Relaxed structures: Fm-3m CaF2(111) on P-3m1 CaMg2As2(0001)

4 cells of CaF2(111) on 3 of CaMg2As2(0001), with [1-10] along [1-100]; the film is strained by −2.2% and −2.2% in the plane and +2.3% along its normal. The learned potential PET-MAD placed the film on the substrate, for up to three pairs of terminations. DFT then relaxed up to 6 Å on each side of the interface, with the rest of the substrate held and the rest of the film rigid, and the same atoms of each slab alone.

The strained slab of Fm-3m CaF2(111) alone (24 Ca and 48 F atoms), relaxed in r2SCAN+rVV10:
72
Lattice="0 7.5092 0 -6.5032 -3.7546 0 0 0 30.72" pbc="T T F"
F -3.258 -1.85 6.529
F -0.006 0.026 6.53
F -3.258 1.904 6.53
F -0.006 3.782 6.529
Ca -5.426 -1.85 7.369
Ca -2.174 0.027 7.369
Ca -5.426 1.904 7.369
Ca -2.174 3.781 7.369
F -4.342 0.027 8.193
F -1.09 1.905 8.192
F -4.342 3.782 8.193
F -1.091 5.658 8.193
F -5.426 -1.851 9.736
F -2.174 0.027 9.736
F -5.426 1.904 9.736
F -2.174 3.781 9.736
Ca -4.342 0.027 10.558
Ca -1.09 1.904 10.558
Ca -4.342 3.782 10.558
Ca -1.091 5.659 10.558
F -3.258 -1.85 11.377
F -0.007 0.027 11.377
F -3.259 1.904 11.377
F -0.006 3.782 11.377
F -4.342 0.027 12.939
F -1.091 1.904 12.939
F -4.342 3.782 12.939
F -1.091 5.659 12.939
Ca -3.258 -1.851 13.758
Ca -0.006 0.027 13.758
Ca -3.258 1.904 13.758
Ca -0.006 3.781 13.758
F -5.426 -1.851 14.578
F -2.174 0.026 14.578
F -5.426 1.903 14.578
F -2.174 3.781 14.578
F -3.258 -1.85 16.145
F -0.007 0.027 16.145
F -3.258 1.904 16.145
F -0.007 3.782 16.145
Ca -5.426 -1.851 16.964
Ca -2.174 0.027 16.964
Ca -5.426 1.904 16.964
Ca -2.174 3.781 16.964
F -4.342 0.026 17.784
F -1.09 1.903 17.784
F -4.342 3.781 17.784
F -1.09 5.658 17.784
F -5.426 -1.851 19.35
F -2.174 0.026 19.35
F -5.426 1.903 19.35
F -2.174 3.781 19.35
Ca -4.344 0.027 20.176
Ca -1.092 1.904 20.176
Ca -4.344 3.781 20.176
Ca -1.092 5.659 20.176
F -3.257 -1.851 20.994
F -0.005 0.027 20.994
F -3.257 1.904 20.994
F -0.005 3.781 20.994
F -4.339 0.028 22.538
F -1.088 1.905 22.538
F -4.339 3.782 22.538
F -1.088 5.66 22.538
Ca -3.256 -1.85 23.365
Ca -0.004 0.027 23.365
Ca -3.256 1.904 23.365
Ca -0.004 3.781 23.365
F -5.422 -1.848 24.216
F -2.171 0.029 24.216
F -5.422 1.907 24.216
F -2.171 3.784 24.216
